Relaxed structures from a DFT study of an ordered monolayer of the aminosilane C8H21NSi (O-H* + R-SiMe2(NMe2) → O-SiMe2R* + HNMe2, R = butyl) on β-Si3N4(0001) with 6.0 OH and 6.0 NH per nm²; 2 molecules per nm², 1 per cell

They can include metastable forms, forms that only their symmetry keeps from distorting, and reference structures, such as a clean host or a free molecule. Many lattices were held, and may come from another functional. Learned potentials proposed many of the starting structures, and made any amorphous part.

A slab (6 C, 26 H, 20 N, 3 O and 16 Si atoms), relaxed in rev-vdW-DF2 with the first 20 atoms held:
71
Lattice="6.5791 3.7984 0 -6.5791 3.7984 0 0 0 36" pbc="T T F"
H 1.971 1.461 1
H 4.328 4.775 1
H 0.28 5.159 1
H -0.657 2.727 1.36
H -3.89 3.005 1.359
H -2.033 5.664 1.36
Si 1.52 2.207 2.197
N -0.203 2.392 2.197
N -4.406 2.779 2.197
N 2.193 3.798 2.197
Si 3.908 4.011 2.197
Si 1.152 5.177 2.197
N -1.97 6.225 2.197
N 1.97 1.372 3.649
Si -1.152 2.42 3.649
Si -3.908 3.586 3.649
N -2.193 3.798 3.649
N 4.406 4.818 3.649
N 0.203 5.205 3.649
Si -1.52 5.389 3.649
Si 1.509 2.203 5.112
N -0.218 2.401 5.105
N -4.395 2.793 5.116
N 2.192 3.796 5.136
Si 3.913 4.005 5.108
Si 1.154 5.186 5.12
N -1.962 6.211 5.11
N 1.936 1.372 6.577
Si -1.157 2.414 6.574
Si -3.913 3.6 6.592
N 4.398 4.817 6.561
N 0.224 5.222 6.594
Si -1.504 5.401 6.589
N -2.19 3.804 6.684
N -0.165 2.432 7.997
N -4.395 2.752 8.038
Si 3.895 4.034 8.039
N -2.009 6.277 7.964
Si 1.555 2.222 8.055
Si 1.135 5.176 8.08
N 2.194 3.816 8.196
H -0.483 3.171 8.636
H -3.582 2.61 8.657
H -2.064 5.716 8.816
H -1.279 1.445 9.216
H -4.688 4.192 9.202
O 4.371 4.926 9.348
O 2.018 1.362 9.383
O 0.145 5.145 9.381
H -1.434 2.928 10.94
H 0.298 2.468 11.042
Si 0.028 4.962 11.053
H -2.32 5.756 11.127
H 5.372 3.341 11.218
H -4.246 3.406 11.162
H 2.422 4.643 11.308
C -0.464 3.184 11.396
C -1.365 6.104 11.56
C 1.693 5.241 11.89
C -4.325 2.856 12.117
H 2.272 1.84 12.513
H -3.288 2.768 12.492
H -0.573 3.034 12.484
H -6.132 3.905 12.712
H -1.491 6.118 12.655
H 1.619 4.726 12.869
C -5.123 3.707 13.11
C 2.141 1.238 13.426
H -3.438 4.873 13.862
H -5.266 3.131 14.044
H 1.556 1.835 14.143

A slab (6 C, 26 H, 20 N, 3 O and 16 Si atoms), relaxed in rev-vdW-DF2 with the first 20 atoms held:
71
Lattice="6.5791 3.7984 0 -6.5791 3.7984 0 0 0 36" pbc="T T F"
H 1.971 1.461 1
H 4.328 4.775 1
H 0.28 5.159 1
H -0.657 2.727 1.36
H -3.89 3.005 1.359
H -2.033 5.664 1.36
Si 1.52 2.207 2.197
N -0.203 2.392 2.197
N -4.406 2.779 2.197
N 2.193 3.798 2.197
Si 3.908 4.011 2.197
Si 1.152 5.177 2.197
N -1.97 6.225 2.197
N 1.97 1.372 3.649
Si -1.152 2.42 3.649
Si -3.908 3.586 3.649
N -2.193 3.798 3.649
N 4.406 4.818 3.649
N 0.203 5.205 3.649
Si -1.52 5.389 3.649
Si 1.511 2.206 5.116
N -0.22 2.395 5.115
N -4.397 2.791 5.11
N 2.196 3.8 5.135
Si 3.918 4.004 5.113
Si 1.153 5.185 5.109
N -1.969 6.207 5.107
N 1.946 1.38 6.585
Si -1.16 2.408 6.592
Si -3.925 3.593 6.587
N 4.427 4.787 6.58
N 0.209 5.202 6.563
Si -1.512 5.388 6.578
N -2.199 3.798 6.685
N -0.183 2.414 8.038
N -4.43 2.718 7.965
Si 1.139 5.155 8.04
N -2.021 6.236 8.006
Si 1.534 2.197 8.065
Si 3.882 4.033 8.059
N 2.181 3.793 8.186
H -2.519 5.592 8.635
H -0.462 3.195 8.654
H -3.888 2.931 8.804
H -1.293 1.452 9.21
H -0.613 5.748 9.231
O 2.088 1.353 9.35
O 4.388 4.868 9.388
O 0.135 5.111 9.356
H -2.573 3.521 10.678
Si 2.102 1.274 11.029
H -0.291 0.55 11.172
H 0.811 6.753 11.226
H 1.099 3.542 11.391
H 2.877 3.608 11.407
H -2.037 5.025 11.443
C -2.838 4.258 11.463
C -5.907 3.992 11.573
C 2.006 3.011 11.726
H -1.055 2.43 12.373
H -5.988 3.974 12.673
H -3.557 2.696 12.784
H 1.994 2.984 12.83
C -2.842 3.54 12.822
C -1.467 3.006 13.219
H -0.778 3.857 13.373
H -3.211 4.214 13.62
H -2.109 1.22 14.284
C -1.505 2.124 14.466
H -0.497 1.799 14.767
H -1.954 2.66 15.318

A slab (6 C, 26 H, 20 N, 3 O and 16 Si atoms), relaxed in rev-vdW-DF2 with the first 20 atoms held:
71
Lattice="6.5791 3.7984 0 -6.5791 3.7984 0 0 0 36" pbc="T T F"
H 1.971 1.461 1
H 4.328 4.775 1
H 0.28 5.159 1
H -0.657 2.727 1.36
H -3.89 3.005 1.359
H -2.033 5.664 1.36
Si 1.52 2.207 2.197
N -0.203 2.392 2.197
N -4.406 2.779 2.197
N 2.193 3.798 2.197
Si 3.908 4.011 2.197
Si 1.152 5.177 2.197
N -1.97 6.225 2.197
N 1.97 1.372 3.649
Si -1.152 2.42 3.649
Si -3.908 3.586 3.649
N -2.193 3.798 3.649
N 4.406 4.818 3.649
N 0.203 5.205 3.649
Si -1.52 5.389 3.649
Si 1.508 2.202 5.111
N -0.219 2.402 5.107
N -4.394 2.79 5.114
N 2.193 3.795 5.136
Si 3.914 4.005 5.109
Si 1.154 5.185 5.121
N -1.961 6.212 5.111
N 1.931 1.369 6.574
Si -1.158 2.415 6.576
Si -3.911 3.6 6.588
N 4.401 4.814 6.563
N 0.224 5.222 6.596
Si -1.503 5.404 6.591
N -2.189 3.806 6.682
N -0.171 2.434 8.006
N -4.387 2.745 8.03
Si 3.891 4.032 8.04
N -2.007 6.277 7.97
Si 1.552 2.213 8.055
Si 1.139 5.175 8.081
N 2.191 3.808 8.193
H -3.573 2.606 8.65
H -0.475 3.198 8.625
H -2.078 5.705 8.815
H -1.294 1.476 9.187
H -4.681 4.166 9.179
O 4.363 4.939 9.343
O 2.021 1.335 9.365
O 0.159 5.159 9.392
H -1.837 3.448 10.897
H -2.385 5.137 11.047
H 1.181 2.67 11.112
H 5.824 4.201 11.14
Si 0.128 4.959 11.069
H 2.386 3.955 11.317
H -5.003 3.085 11.388
C -1.635 4.41 11.402
C 1.359 3.648 11.58
C 0.669 6.545 11.93
C 6.283 3.929 12.106
H 0.282 1.015 12.43
H -2.633 1.591 12.529
H -1.81 4.253 12.479
H 1.317 3.518 12.676
H 4.475 2.915 12.766
H 1.043 6.232 12.925
C 5.17 3.689 13.132
C 4.388 4.964 13.444
H -1.532 1.935 13.881
H 5.616 3.289 14.063
H 3.568 4.777 14.155
